Relaxed point defects in InNbO3 (R-3)

Each is one defect in a periodic cell, named by the atoms that it adds and removes. Nearby atoms may have rearranged, and its site needn't be the most stable one. Unless it was free, the lattice is the bulk crystal's, which may come from another functional.

One O vacancy (In12Nb12O35, charge -3, atomic moments summing to 0.9 μB), loosely relaxed in r2SCAN+rVV10:
59
Lattice="5.2734 -9.1338 0 -2.6367 -7.6115 6.9787 -7.9101 -1.5223 -6.9787" pbc="T T T"
O -6.914 -3.195 -5.904
O -4.295 -7.695 -5.774
In -2.664 -10.699 -4.527
In -5.285 -6.063 -4.397
In -5.35 -9.158 -2.636
In -0.057 -9.23 -2.52
In -2.562 -4.588 -2.49
In -2.877 -13.25 -2.023
O -3.508 -9.176 -1.311
O -3.599 -15.368 -1.164
O -6.192 -10.866 -1.163
O -6.269 -7.441 -1.205
O -3.576 -6.25 -1.156
O -0.951 -1.747 -1.176
O -6.004 -13.65 -1.06
O -1.042 -10.86 -1.081
O -8.585 -9.133 -1.14
O 1.882 -9.126 -1.128
O -0.981 -7.571 -1.072
O 1.674 -6.245 -1.082
O -0.667 -4.604 -1.071
O -6.022 -4.541 -1.105
O -3.634 -2.9 -1.134
Nb 2.635 -10.64 -0.194
Nb -5.221 -6.11 -0.208
Nb -5.373 -15.248 -0.125
Nb -7.825 -10.656 -0.078
Nb -2.705 -10.524 -0.001
Nb -2.68 -7.891 0.029
Nb -7.943 -7.559 0.005
Nb 2.725 -7.53 0.007
Nb -5.155 -12.15 0.139
Nb -0.08 -6.199 0.061
Nb 0.021 -3.095 0.086
Nb -0.048 -12.173 0.167
O -4.38 -13.696 0.982
O -7.181 -9.094 1.049
O 3.405 -9.132 0.998
O -4.352 -7.516 1.024
O -4.343 -16.59 1.058
O -1.636 -15.396 1.06
O 0.731 -13.742 1.063
O 1.018 -10.812 1.102
O 0.971 -7.484 1.117
O -1.681 -6.273 1.122
O -1.652 -2.855 1.084
O -1.663 -12.064 1.169
O -6.862 -11.843 1.194
O -4.304 -10.715 1.245
O 0.696 -4.598 1.161
O -1.872 -9.174 1.343
In -2.578 -13.772 2.506
In -5.34 -9.052 2.507
In -2.62 -4.556 2.471
In 0.062 -9.173 2.582
In -2.564 -7.685 4.377
In -0.025 -12.176 4.477
O 1.684 -15.105 5.693
O -0.939 -10.541 5.893

One O vacancy (In12Nb12O35, charge -1, atomic moments summing to 0.6 μB), loosely relaxed in r2SCAN+rVV10:
59
Lattice="5.2734 -9.1338 0 -2.6367 -7.6115 6.9787 -7.9101 -1.5223 -6.9787" pbc="T T T"
O -4.262 -7.75 -5.895
O -6.923 -3.165 -5.913
In -2.673 -10.642 -4.517
In -5.368 -6.204 -4.384
In -5.34 -9.169 -2.605
In 0.007 -9.238 -2.553
In -2.599 -4.533 -2.544
In -2.846 -13.253 -2.035
O -3.529 -9.178 -1.287
O -6.261 -7.458 -1.155
O -3.559 -6.231 -1.198
O -0.948 -1.73 -1.156
O -3.564 -15.376 -1.145
O -5.891 -13.623 -1.074
O -6.188 -10.864 -1.095
O -1.01 -10.848 -1.095
O -8.59 -9.102 -1.14
O 1.927 -9.095 -1.14
O -0.976 -7.569 -1.135
O 1.651 -6.266 -1.091
O -0.715 -4.561 -1.096
O -6.005 -4.532 -1.106
O -3.644 -2.886 -1.14
Nb -5.183 -6.092 -0.251
Nb -5.255 -15.257 -0.205
Nb 2.639 -10.652 -0.22
Nb -7.896 -10.649 -0.221
Nb -0.12 -6.131 -0.101
Nb -2.62 -10.476 -0.044
Nb -2.657 -7.847 0.014
Nb -7.85 -7.585 0.148
Nb 2.592 -7.575 0.136
Nb -0.034 -12.182 0.207
Nb 0.006 -3.062 0.168
Nb -5.305 -12.194 0.312
O 3.37 -9.144 1.031
O -4.325 -7.501 1.009
O -4.301 -16.562 1.074
O -1.601 -15.367 1.092
O -4.466 -13.73 1.093
O 0.757 -13.749 1.059
O -4.278 -10.772 1.127
O 1.01 -10.788 1.088
O -7.187 -9.153 1.07
O 0.951 -7.458 1.134
O -1.648 -6.274 1.082
O 0.684 -4.604 1.127
O -1.675 -2.856 1.099
O -1.656 -12.063 1.171
O -6.988 -11.962 1.165
O -1.852 -9.184 1.316
In -5.286 -9.015 2.508
In -2.605 -4.635 2.463
In -2.582 -13.731 2.554
In 0.034 -9.183 2.603
In -2.6 -7.642 4.383
In 0.011 -12.236 4.465
O 1.64 -15.039 5.812
O -0.97 -10.55 5.872

One O vacancy (In12Nb12O35, charge +1, atomic moments summing to 0.9 μB), loosely relaxed in r2SCAN+rVV10:
59
Lattice="5.2734 -9.1338 0 -2.6367 -7.6115 6.9787 -7.9101 -1.5223 -6.9787" pbc="T T T"
O -4.317 -7.728 -5.94
O -7.006 -3.207 -5.92
In -2.708 -10.666 -4.476
In -5.486 -6.346 -4.406
In -7.84 -4.848 -2.658
In -0.101 -9.147 -2.562
In -2.611 -4.545 -2.588
In -5.259 -9.222 -2.389
O -5.788 -13.599 -1.192
O 1.917 -9.106 -1.193
O -3.644 -6.275 -1.171
O 1.634 -6.203 -1.186
O -0.732 -4.577 -1.156
O -3.644 -2.856 -1.196
O -1.026 -1.676 -1.207
O -3.577 -15.418 -1.115
O -1.12 -10.886 -1.096
O -8.596 -9.14 -1.121
O -0.958 -7.461 -1.134
O -6.005 -4.635 -1.124
O -3.263 -9.199 -0.988
O -6.245 -7.48 -1.045
O -6.231 -10.872 -0.917
Nb 0.01 -12.242 -0.168
Nb 2.664 -7.564 -0.242
Nb -2.638 -7.543 -0.153
Nb -0.05 -3.016 -0.191
Nb -7.982 -10.609 0.011
Nb -7.954 -7.601 0.03
Nb -5.266 -15.123 0.066
Nb 2.602 -10.602 0.056
Nb -5.305 -6.135 0.112
Nb 0.018 -6.071 0.08
Nb -5.541 -12.339 0.296
Nb -2.449 -10.522 0.352
O -4.179 -11.029 0.928
O 0.94 -10.786 1.033
O 3.31 -9.085 1.032
O -1.684 -2.847 1.045
O -4.32 -16.609 1.116
O 0.734 -13.69 1.051
O -4.254 -7.424 1.128
O 1.034 -7.39 1.081
O -1.676 -6.235 1.072
O 0.642 -4.528 1.075
O -1.646 -15.427 1.203
O -4.336 -13.735 1.151
O -1.548 -12.038 1.192
O -7.274 -9.159 1.161
O -7.13 -12.142 1.267
O -1.853 -9.032 1.283
In -2.626 -4.519 2.475
In -2.538 -13.682 2.629
In 0.26 -9.056 2.594
In -5.413 -8.938 2.641
In 0.115 -12.111 4.37
In -2.595 -7.563 4.376
O 1.691 -15.012 5.791
O -0.977 -10.486 5.812

One O vacancy (In12Nb12O35, charge +2), loosely relaxed in HSE06:
59
Lattice="5.2734 -9.1338 0 -2.6367 -7.6115 6.9787 -7.9101 -1.5223 -6.9787" pbc="T T T"
O -4.271 -7.794 -5.908
O -7.014 -3.202 -5.915
In -2.727 -10.656 -4.436
In -5.471 -6.379 -4.389
In -7.838 -4.804 -2.671
In -0.062 -9.108 -2.581
In -2.608 -4.546 -2.606
In -5.231 -9.228 -2.435
O 1.961 -9.101 -1.175
O -3.641 -6.294 -1.166
O 1.632 -6.227 -1.154
O -3.645 -2.828 -1.205
O -1.029 -1.711 -1.196
O -3.603 -15.445 -1.117
O -1.108 -10.871 -1.111
O -8.593 -9.143 -1.114
O -6.232 -7.453 -1.068
O -0.963 -7.451 -1.118
O -5.956 -4.625 -1.141
O -0.707 -4.592 -1.147
O -5.87 -13.628 -1.021
O -3.259 -9.201 -0.983
O -6.256 -10.904 -0.926
Nb 0.018 -12.221 -0.217
Nb 2.643 -7.572 -0.222
Nb -2.632 -7.547 -0.166
Nb -0.063 -3.043 -0.207
Nb -7.874 -7.603 -0.061
Nb -5.237 -15.25 0.102
Nb -8.043 -10.59 0.06
Nb 2.617 -10.611 0.074
Nb -5.266 -6.096 0.134
Nb 0.01 -6.079 0.112
Nb -5.573 -12.25 0.285
Nb -2.424 -10.511 0.325
O -4.171 -11.039 0.887
O 0.725 -13.668 1.033
O 0.955 -10.81 1.011
O 3.307 -9.097 1.031
O -1.674 -2.846 1.039
O -4.265 -16.573 1.123
O -1.636 -15.419 1.143
O -4.524 -13.734 1.143
O -1.572 -12.041 1.124
O -7.272 -9.142 1.12
O -4.242 -7.394 1.114
O 1.049 -7.378 1.089
O -1.671 -6.255 1.067
O 0.624 -4.535 1.077
O -7.112 -12.078 1.291
O -1.852 -9.046 1.259
In -2.633 -4.511 2.488
In -2.587 -13.674 2.601
In 0.258 -9.093 2.608
In -5.403 -8.943 2.653
In -2.617 -7.576 4.343
In 0.12 -12.134 4.417
O 1.681 -14.973 5.807
O -0.984 -10.473 5.856

One O vacancy (In12Nb12O35, charge +1, atomic moments summing to 0.9 μB), loosely relaxed in HSE06:
59
Lattice="5.2734 -9.1338 0 -2.6367 -7.6115 6.9787 -7.9101 -1.5223 -6.9787" pbc="T T T"
O -4.305 -7.738 -5.947
O -6.991 -3.223 -5.932
In -2.701 -10.668 -4.474
In -5.491 -6.344 -4.407
In -0.094 -9.137 -2.559
In -7.852 -4.838 -2.645
In -2.603 -4.542 -2.586
In -5.259 -9.223 -2.384
O -5.774 -13.599 -1.179
O 1.938 -9.104 -1.176
O -3.648 -6.297 -1.161
O 1.626 -6.23 -1.172
O -3.658 -2.84 -1.185
O -1.034 -1.699 -1.199
O -3.585 -15.434 -1.104
O -1.128 -10.906 -1.09
O -8.583 -9.138 -1.11
O -0.971 -7.448 -1.123
O -5.989 -4.63 -1.114
O -0.716 -4.573 -1.142
O -3.242 -9.194 -0.978
O -6.259 -7.463 -1.034
O -6.249 -10.893 -0.91
Nb 0.012 -12.241 -0.166
Nb 2.665 -7.567 -0.233
Nb -0.051 -3.014 -0.186
Nb -2.638 -7.543 -0.147
Nb -7.984 -10.606 0.007
Nb -7.96 -7.602 0.031
Nb -5.269 -15.12 0.065
Nb 2.607 -10.602 0.057
Nb -5.303 -6.136 0.106
Nb 0.016 -6.072 0.08
Nb -5.544 -12.343 0.295
Nb -2.441 -10.518 0.348
O -4.161 -11.045 0.897
O 0.716 -13.693 1.038
O 0.957 -10.803 1.023
O 3.3 -9.09 1.025
O -1.676 -2.83 1.039
O -4.309 -16.589 1.11
O -4.344 -13.734 1.134
O -7.293 -9.161 1.147
O -4.249 -7.404 1.118
O 1.039 -7.37 1.076
O -1.663 -6.249 1.063
O 0.629 -4.533 1.063
O -1.634 -15.441 1.188
O -1.539 -12.019 1.181
O -7.121 -12.127 1.254
O -1.868 -9.037 1.272
In -2.635 -4.52 2.473
In -2.546 -13.679 2.626
In 0.26 -9.054 2.592
In -5.415 -8.954 2.634
In 0.112 -12.112 4.365
In -2.594 -7.558 4.372
O 1.675 -15.001 5.805
O -0.993 -10.466 5.82

One O vacancy (In12Nb12O35), relaxed in HSE06:
59
Lattice="5.2734 -9.1338 0 -2.6367 -7.6115 6.9787 -7.9101 -1.5223 -6.9787" pbc="T T T"
O -4.285 -7.762 -5.922
O -6.93 -3.221 -5.865
In -2.658 -10.598 -4.484
In -5.336 -6.128 -4.387
In -0.037 -9.136 -2.582
In -2.598 -4.662 -2.565
In -5.243 -9.184 -2.519
In -2.825 -13.502 -2.33
O -3.636 -15.431 -1.187
O -1.108 -10.916 -1.158
O -5.934 -4.619 -1.187
O -3.61 -2.845 -1.171
O -5.817 -13.656 -1.13
O -6.21 -10.845 -1.068
O -8.557 -9.185 -1.115
O -3.321 -9.217 -1.101
O 1.961 -9.132 -1.141
O -6.229 -7.454 -1.134
O -0.973 -7.469 -1.068
O -3.647 -6.343 -1.13
O 1.607 -6.251 -1.121
O -0.673 -4.586 -1.094
O -0.986 -1.707 -1.131
Nb 0 -12.216 -0.258
Nb -7.906 -7.618 -0.203
Nb 2.625 -7.591 -0.207
Nb 0.013 -3.042 -0.171
Nb -2.646 -7.686 -0.139
Nb -5.242 -12.124 -0.014
Nb -5.269 -15.199 0.096
Nb 2.625 -10.644 0.127
Nb -5.257 -6.116 0.128
Nb -2.658 -10.716 0.211
Nb -7.888 -10.642 0.203
Nb -0.023 -6.089 0.182
O -1.674 -15.396 1.048
O 0.693 -13.682 1.03
O -1.664 -12.115 1.044
O 0.939 -10.839 1.029
O -4.272 -16.56 1.055
O -4.505 -13.696 1.071
O -7.227 -9.075 1.102
O 3.309 -9.105 1.059
O -4.297 -7.439 1.12
O 1.021 -7.417 1.111
O -1.689 -6.278 1.108
O 0.642 -4.545 1.131
O -1.644 -2.844 1.089
O -6.831 -11.867 1.248
O -2.089 -9.112 1.184
O -4.277 -10.865 1.288
In -2.609 -13.741 2.531
In 0.011 -9.137 2.538
In -2.641 -4.53 2.503
In -5.271 -9.133 2.579
In -2.619 -7.62 4.402
In 0.101 -12.153 4.456
O 1.651 -14.995 5.818
O -0.922 -10.503 5.924

One O vacancy (In12Nb12O35, charge -1, atomic moments summing to 0.6 μB), loosely relaxed in HSE06:
59
Lattice="5.2734 -9.1338 0 -2.6367 -7.6115 6.9787 -7.9101 -1.5223 -6.9787" pbc="T T T"
O -4.254 -7.77 -5.9
O -6.92 -3.186 -5.922
In -2.682 -10.645 -4.509
In -5.386 -6.202 -4.369
In -5.314 -9.175 -2.609
In 0.014 -9.228 -2.556
In -2.596 -4.525 -2.547
In -2.828 -13.267 -2.07
O -3.504 -9.177 -1.276
O -3.579 -6.242 -1.192
O -3.578 -15.396 -1.139
O -5.873 -13.63 -1.066
O -6.208 -10.879 -1.086
O -1.015 -10.853 -1.078
O -8.577 -9.11 -1.137
O 1.945 -9.099 -1.124
O -0.983 -7.546 -1.125
O -6.27 -7.435 -1.145
O 1.64 -6.286 -1.082
O -0.693 -4.569 -1.088
O -5.984 -4.539 -1.098
O -3.646 -2.862 -1.136
O -0.969 -1.746 -1.148
Nb -5.253 -15.257 -0.206
Nb 2.636 -10.65 -0.213
Nb -7.904 -10.647 -0.227
Nb -5.185 -6.098 -0.244
Nb -0.118 -6.128 -0.095
Nb -2.595 -10.454 -0.023
Nb -2.652 -7.85 0.007
Nb -7.855 -7.583 0.147
Nb 2.592 -7.569 0.142
Nb -0.029 -12.188 0.2
Nb 0.002 -3.057 0.165
Nb -5.321 -12.201 0.307
O 3.348 -9.137 1.028
O -4.306 -7.493 1
O -4.291 -16.547 1.067
O -1.603 -15.393 1.092
O 0.737 -13.75 1.051
O -4.493 -13.722 1.089
O -4.255 -10.812 1.089
O 1.016 -10.821 1.087
O -7.212 -9.147 1.059
O 0.966 -7.433 1.134
O -1.635 -6.281 1.072
O 0.667 -4.59 1.118
O -1.663 -2.84 1.091
O -1.636 -12.05 1.163
O -6.983 -11.944 1.158
O -1.847 -9.163 1.312
In -5.293 -9.023 2.502
In -2.609 -4.647 2.47
In -2.589 -13.731 2.556
In 0.042 -9.188 2.618
In -2.601 -7.639 4.377
In 0.002 -12.244 4.46
O 1.632 -15.013 5.819
O -0.986 -10.522 5.868

One O vacancy (In12Nb12O35, charge -2), loosely relaxed in HSE06:
59
Lattice="5.2734 -9.1338 0 -2.6367 -7.6115 6.9787 -7.9101 -1.5223 -6.9787" pbc="T T T"
O -4.246 -7.766 -5.904
O -6.929 -3.182 -5.919
In -2.676 -10.655 -4.52
In -5.321 -6.152 -4.4
In -5.304 -9.18 -2.612
In -0.046 -9.246 -2.532
In -2.587 -4.553 -2.539
In -2.838 -13.205 -2.153
O -3.501 -9.179 -1.279
O -3.61 -15.425 -1.185
O -6.272 -7.431 -1.175
O -3.588 -6.256 -1.179
O -0.963 -1.751 -1.151
O -5.9 -13.622 -1.06
O -6.192 -10.862 -1.148
O -1.064 -10.874 -1.073
O -8.56 -9.127 -1.117
O 1.937 -9.101 -1.117
O -0.99 -7.571 -1.081
O 1.631 -6.289 -1.071
O -0.685 -4.584 -1.074
O -5.987 -4.535 -1.121
O -3.65 -2.856 -1.147
Nb -5.207 -6.089 -0.253
Nb -5.249 -15.239 -0.222
Nb -7.825 -10.68 -0.171
Nb 2.638 -10.656 -0.218
Nb -0.138 -6.148 -0.067
Nb -2.691 -10.515 0.002
Nb -2.693 -7.882 0.049
Nb -7.876 -7.601 0.102
Nb 2.599 -7.566 0.132
Nb -5.189 -12.169 0.247
Nb -0.056 -12.174 0.174
Nb 0.021 -3.057 0.166
O -4.407 -13.715 1.021
O 0.725 -13.739 1.033
O 3.352 -9.14 1.023
O -4.34 -7.493 1.013
O -4.291 -16.543 1.055
O -1.621 -15.388 1.053
O 1.007 -10.822 1.074
O -7.187 -9.115 1.06
O 0.97 -7.435 1.141
O -1.653 -6.283 1.095
O 0.667 -4.589 1.132
O -1.666 -2.846 1.08
O -1.639 -12.069 1.177
O -6.902 -11.814 1.171
O -4.273 -10.763 1.253
O -1.878 -9.176 1.336
In -2.56 -13.771 2.533
In -5.307 -9.045 2.526
In -2.642 -4.621 2.466
In 0.014 -9.21 2.602
In -2.553 -7.644 4.404
In -0.013 -12.231 4.484
O 1.621 -15.008 5.813
O -0.956 -10.541 5.905

One O vacancy (In12Nb12O35, charge -3, atomic moments summing to 0.9 μB), loosely relaxed in HSE06:
59
Lattice="5.2734 -9.1338 0 -2.6367 -7.6115 6.9787 -7.9101 -1.5223 -6.9787" pbc="T T T"
O -6.907 -3.215 -5.905
O -4.277 -7.7 -5.786
In -2.675 -10.694 -4.536
In -5.298 -6.074 -4.394
In -5.318 -9.174 -2.621
In -0.053 -9.229 -2.515
In -2.552 -4.581 -2.491
In -2.833 -13.308 -2.091
O -3.49 -9.174 -1.3
O -3.609 -15.397 -1.166
O -6.219 -10.889 -1.153
O -6.272 -7.421 -1.19
O -3.599 -6.258 -1.16
O -0.97 -1.763 -1.161
O -5.99 -13.656 -1.057
O -1.05 -10.874 -1.067
O -8.565 -9.132 -1.126
O 1.891 -9.132 -1.11
O -0.989 -7.556 -1.056
O 1.669 -6.258 -1.07
O -0.654 -4.604 -1.055
O -5.998 -4.545 -1.099
O -3.639 -2.877 -1.124
Nb 2.631 -10.637 -0.194
Nb -5.215 -6.111 -0.208
Nb -5.374 -15.247 -0.137
Nb -7.832 -10.653 -0.077
Nb -2.702 -10.516 0.006
Nb -2.68 -7.892 0.031
Nb -7.944 -7.552 0.01
Nb 2.723 -7.522 0.013
Nb -5.167 -12.155 0.141
Nb -0.086 -6.2 0.061
Nb 0.015 -3.094 0.097
Nb -0.05 -12.175 0.165
O -4.371 -13.678 0.948
O -4.33 -16.563 1.049
O -1.633 -15.412 1.05
O -7.208 -9.09 1.044
O 3.388 -9.124 0.988
O -4.339 -7.504 1.018
O 0.713 -13.743 1.053
O 1.023 -10.839 1.096
O 0.97 -7.46 1.113
O -1.667 -6.277 1.119
O -1.64 -2.838 1.084
O -1.638 -12.06 1.172
O -6.851 -11.801 1.195
O -4.295 -10.727 1.225
O 0.674 -4.591 1.158
O -1.865 -9.17 1.327
In -2.583 -13.774 2.5
In -5.351 -9.065 2.496
In -2.63 -4.561 2.471
In 0.048 -9.174 2.576
In -2.556 -7.681 4.382
In -0.04 -12.168 4.481
O 1.676 -15.096 5.711
O -0.954 -10.523 5.906

One O vacancy (In12Nb12O35, charge -4), loosely relaxed in HSE06:
59
Lattice="5.2734 -9.1338 0 -2.6367 -7.6115 6.9787 -7.9101 -1.5223 -6.9787" pbc="T T T"
O -6.903 -3.213 -5.908
O -4.312 -7.634 -5.699
In -2.666 -10.708 -4.554
In -5.285 -6.037 -4.39
In -5.304 -9.193 -2.627
In -0.05 -9.215 -2.495
In -2.543 -4.578 -2.461
In -2.838 -13.323 -2.075
O -3.46 -9.175 -1.309
O -3.595 -15.401 -1.198
O -6.225 -10.891 -1.156
O -6.259 -7.435 -1.201
O -3.602 -6.257 -1.152
O -0.978 -1.756 -1.166
O -6.004 -13.67 -1.07
O -1.039 -10.878 -1.065
O -8.571 -9.139 -1.141
O 1.891 -9.138 -1.124
O 1.678 -6.241 -1.054
O -6.002 -4.549 -1.091
O -3.634 -2.88 -1.107
O -0.981 -7.552 -1.041
O -0.655 -4.599 -1.048
Nb 2.628 -10.601 -0.188
Nb -5.229 -6.124 -0.203
Nb -5.46 -15.279 -0.107
Nb -7.821 -10.648 -0.056
Nb -7.987 -7.534 -0.056
Nb -2.698 -10.524 0.013
Nb -2.674 -7.887 0.029
Nb 2.807 -7.469 -0.009
Nb -5.168 -12.183 0.125
Nb -0.055 -6.216 0.115
Nb 0.006 -3.099 0.076
Nb -0.038 -12.176 0.167
O -4.346 -16.583 1.032
O -1.646 -15.422 1.029
O -4.383 -13.671 0.967
O -7.209 -9.091 1.025
O 3.399 -9.113 0.986
O -4.339 -7.51 1.017
O 0.709 -13.748 1.059
O 1.024 -10.836 1.104
O 0.962 -7.445 1.146
O -1.676 -6.269 1.124
O -1.629 -2.826 1.09
O -1.635 -12.066 1.171
O -6.852 -11.82 1.197
O -4.303 -10.721 1.203
O 0.672 -4.58 1.169
O -1.849 -9.168 1.314
In -2.589 -13.8 2.482
In -5.376 -9.075 2.474
In -2.621 -4.542 2.463
In 0.053 -9.165 2.584
In -2.589 -7.687 4.375
In -0.045 -12.155 4.499
O 1.715 -15.168 5.648
O -0.957 -10.518 5.904
